Relaxed structures from a DFT study of gaseous SiF2(SMe); name: difluoro(methanethiolato)silicon

They can include metastable forms and fragments. An ion may have rearranged or come apart. Learned potentials proposed many of the starting structures.

The neutral form of SiF2(SMe) (1 C, 2 F, 3 H, 1 S and 1 Si atoms, doublet), relaxed in ωB97X-D3(BJ):
8
pbc="F F F"
Si -0.666 0.555 1.414
F -1.258 -0.932 1.504
F -1.814 1.549 1.909
C 0.833 -0.355 -0.983
S -0.24 1.064 -0.592
H 1.133 -0.233 -2.023
H 0.289 -1.291 -0.873
H 1.723 -0.358 -0.356

The cation of SiF2(SMe) (1 C, 2 F, 3 H, 1 S and 1 Si atoms, charge +1, singlet), relaxed in ωB97X-D3(BJ):
8
pbc="F F F"
Si 0.724 -0.959 1.076
F 1.818 -1.73 1.837
F -0.706 -1.17 1.621
C -0.53 0.812 -0.931
S 1.156 0.22 -0.478
H -0.336 1.532 -1.725
H -1.002 1.309 -0.088
H -1.125 -0.013 -1.312

The anion of SiF2(SMe) (1 C, 2 F, 3 H, 1 S and 1 Si atoms, charge -1, singlet), relaxed in ωB97X-D3(BJ):
8
pbc="F F F"
Si -1.079 -0.52 -1.644
F -1.625 -1.405 -0.327
F -1.615 0.965 -1.073
C 0.844 0.235 0.741
S 1.074 -0.317 -0.973
H 1.822 0.355 1.214
H 0.314 1.188 0.763
H 0.263 -0.501 1.299

The neutral form of SiF(SMe) (1 C, 1 F, 3 H, 1 S and 1 Si atoms, singlet), relaxed in ωB97X-D3(BJ):
7
pbc="F F F"
Si -1.601 -0.951 -0.365
F -2.008 -1.809 -1.676
C 0.752 0.626 0.526
S 0.331 -0.328 -0.961
H 0.946 1.66 0.243
H 1.645 0.2 0.981
H -0.064 0.603 1.252

The cation of SiF(SMe) (1 C, 1 F, 3 H, 1 S and 1 Si atoms, charge +1, doublet), relaxed in ωB97X-D3(BJ):
7
pbc="F F F"
Si -0.619 -1.726 -0.549
F -0.538 -2.838 -1.634
C 0.182 0.991 0.573
S 0.548 -0.079 -0.867
H 0.849 1.842 0.431
H 0.43 0.485 1.502
H -0.852 1.325 0.542

The anion of SiF(SMe) (1 C, 1 F, 3 H, 1 S and 1 Si atoms, charge -1, doublet), relaxed in ωB97X-D3(BJ):
7
pbc="F F F"
Si -0.788 -1.873 -0.903
F -1.499 -0.705 -1.902
C 0.405 0.622 0.636
S 1.062 -0.771 -0.335
H -0.246 1.242 0.016
H 1.236 1.234 0.999
H -0.17 0.252 1.489
